Relaxed structures from a DFT study of the gas-phase ligand exchange Pt(acac)2 + BH3 → PtH(acac) + BH2OC(CH3)(CHC(CH3)(O)); acac: acetylacetonate

They can include metastable forms and fragments. Learned potentials proposed many of the starting structures.

The products' complex (1 B, 10 C, 17 H, 4 O and 1 Pt atoms, singlet), relaxed in ωB97X-D3(BJ):
33
pbc="F F F"
Pt 1.155 0.919 0.71
C 1.03 -0.339 -2.584
H 0.688 -0.384 -3.63
H 2.075 -0.005 -2.544
H 0.96 -1.355 -2.167
C 0.093 0.563 -1.8
O -1.097 0.278 -1.714
C 0.707 1.757 -1.161
H 1.496 2.222 -1.765
C -0.266 2.678 -0.517
C -0.653 4 -1.107
H 0.254 4.574 -1.355
H -1.289 4.57 -0.417
H -1.19 3.813 -2.051
O -0.723 2.289 0.57
C -2.729 -0.388 1.05
H -3.25 -0.046 1.954
H -3.313 -1.146 0.512
H -2.578 0.471 0.374
C -1.368 -0.882 1.388
O -0.823 -0.374 2.445
C -0.696 -1.836 0.611
H -1.163 -2.227 -0.291
C 0.521 -2.329 1.062
C 1.249 -3.448 0.392
H 0.652 -3.905 -0.407
H 2.182 -3.041 -0.032
H 1.529 -4.206 1.138
O 1.104 -1.851 2.118
B 0.644 -0.552 2.672
H 0.891 -0.481 3.845
H 1.438 0.477 2.3
H 2.469 0.184 0.405

The reactants' complex (1 B, 10 C, 17 H, 4 O and 1 Pt atoms, singlet), relaxed in ωB97X-D3(BJ):
33
pbc="F F F"
Pt -0.077 -0.278 0.466
C 1.752 -4.019 1.284
H 2.449 -4.353 2.063
H 0.836 -4.628 1.324
H 2.206 -4.173 0.293
C 1.383 -2.565 1.432
O 0.567 -2.146 0.545
C 1.931 -1.808 2.481
H 2.616 -2.322 3.154
C 1.678 -0.452 2.743
C 2.348 0.224 3.912
H 1.578 0.657 4.568
H 2.976 -0.467 4.489
H 2.966 1.055 3.538
O 0.912 0.317 2.073
C -1.812 3.508 -0.509
H -1.778 4.007 -1.486
H -1.191 4.045 0.22
H -2.855 3.505 -0.151
C -1.354 2.082 -0.619
O -0.76 1.608 0.375
C -1.613 1.376 -1.856
H -2.346 1.875 -2.495
C -1.654 -0.067 -1.951
C -2.396 -0.679 -3.105
H -3.453 -0.793 -2.809
H -1.986 -1.672 -3.329
H -2.347 -0.034 -3.991
O -1.105 -0.863 -1.157
B -0.056 1.718 -2.758
H 0.815 1.192 -2.099
H 0.002 2.931 -2.794
H -0.233 1.217 -3.851
